Relaxed structures: Fm-3m TiC(100) on I4/mmm TiH2(112)

3 cells of TiC(100) on 2 of TiH2(112), with [011] along [11-1]; the film is strained by +0.5% and −1.6% in the plane and +0.4% along its normal. The learned potential PET-MAD placed the film on the substrate, for up to three pairs of terminations. DFT then relaxed up to 6 Å on each side of the interface, with the rest of the substrate held and the rest of the film rigid, and the same atoms of each slab alone.

The interface (18 C, 28 H and 32 Ti atoms), relaxed in r2SCAN+rVV10:
78
Lattice="3.073 0 0 0 9.0337 0 0 0 35.84" pbc="T T F"
H 2.061 1.082 6.88
H 2.064 3.428 6.881
H 2.061 5.599 6.88
H 2.064 7.945 6.881
Ti 0.531 4.515 7.294
Ti 0.531 9.032 7.294
Ti 2.041 2.256 8.438
Ti 2.041 6.773 8.438
H 0.505 1.2 8.594
H 0.505 3.314 8.593
H 0.505 5.716 8.594
H 0.505 7.83 8.593
Ti 0.46 0 10.046
H 1.995 1.142 10.02
H 1.994 3.369 10.019
Ti 0.46 4.516 10.046
H 1.995 5.659 10.02
H 1.994 7.886 10.019
H 0.37 1.129 11.546
Ti 1.907 2.258 11.546
H 0.37 3.388 11.546
H 0.37 5.646 11.546
Ti 1.907 6.775 11.546
H 0.37 7.904 11.546
H 1.862 1.105 13.048
H 1.862 3.416 13.046
Ti 0.319 4.548 13.056
H 1.86 5.696 13.149
H 1.86 7.858 13.148
Ti 0.319 9.005 13.056
H 0.302 1.183 14.519
H 0.302 3.341 14.52
Ti 1.837 2.262 14.583
H 0.299 5.649 14.724
H 0.299 7.91 14.726
Ti 1.83 6.779 14.772
Ti 0.289 0.233 16.099
H 1.828 1.292 16.14
H 1.828 3.236 16.139
Ti 0.289 4.294 16.098
H 1.827 5.43 16.303
H 1.827 8.131 16.303
C 0.292 0.71 18.119
Ti 1.83 2.266 18.119
C 0.292 3.822 18.118
C 0.292 6.783 18.223
Ti 1.828 5.338 18.359
Ti 1.828 8.228 18.36
C 1.83 2.267 20.291
Ti 0.294 0.778 20.367
Ti 0.294 3.755 20.367
C 1.83 5.273 20.396
C 1.83 8.294 20.397
Ti 0.293 6.783 20.47
C 0.294 0.769 22.525
Ti 1.831 2.267 22.523
C 0.294 3.765 22.525
C 0.294 6.784 22.549
Ti 1.831 5.262 22.559
Ti 1.831 8.306 22.559
Ti 0.294 0.763 24.703
C 1.831 2.265 24.712
Ti 0.294 3.774 24.703
C 1.831 5.277 24.712
Ti 0.294 6.785 24.703
C 1.831 8.288 24.712
C 0.293 0.76 26.87
Ti 1.831 2.268 26.852
C 0.293 3.771 26.87
Ti 1.831 5.279 26.852
C 0.293 6.782 26.87
Ti 1.831 8.291 26.852
Ti 0.294 0.761 28.947
Ti 0.294 3.773 28.947
Ti 0.294 6.784 28.947
C 1.831 2.266 29.05
C 1.831 5.278 29.05
C 1.831 8.289 29.05

The strained slab of Fm-3m TiC(100) alone (18 C and 18 Ti atoms), relaxed in r2SCAN+rVV10:
36
Lattice="3.073 0 0 0 9.0337 0 0 0 24" pbc="T T F"
C 0.308 0.761 6.567
C 0.308 3.773 6.567
C 0.308 6.784 6.567
Ti 1.844 2.268 6.659
Ti 1.844 5.279 6.659
Ti 1.844 8.29 6.659
C 1.844 2.267 8.744
C 1.844 5.279 8.744
C 1.844 8.29 8.744
Ti 0.308 0.762 8.764
Ti 0.308 3.773 8.764
Ti 0.308 6.784 8.764
C 0.308 0.762 10.91
Ti 1.844 2.267 10.921
C 0.308 3.773 10.91
Ti 1.844 5.279 10.921
C 0.308 6.784 10.91
Ti 1.844 8.29 10.921
Ti 0.308 0.763 13.081
C 1.845 2.265 13.089
Ti 0.308 3.774 13.081
C 1.845 5.277 13.089
Ti 0.308 6.785 13.081
C 1.845 8.288 13.089
C 0.307 0.76 15.247
Ti 1.844 2.268 15.23
C 0.307 3.772 15.247
Ti 1.844 5.28 15.23
C 0.307 6.783 15.247
Ti 1.844 8.291 15.23
Ti 0.308 0.762 17.325
Ti 0.308 3.773 17.325
Ti 0.308 6.784 17.325
C 1.844 2.267 17.428
C 1.844 5.278 17.428
C 1.844 8.289 17.428
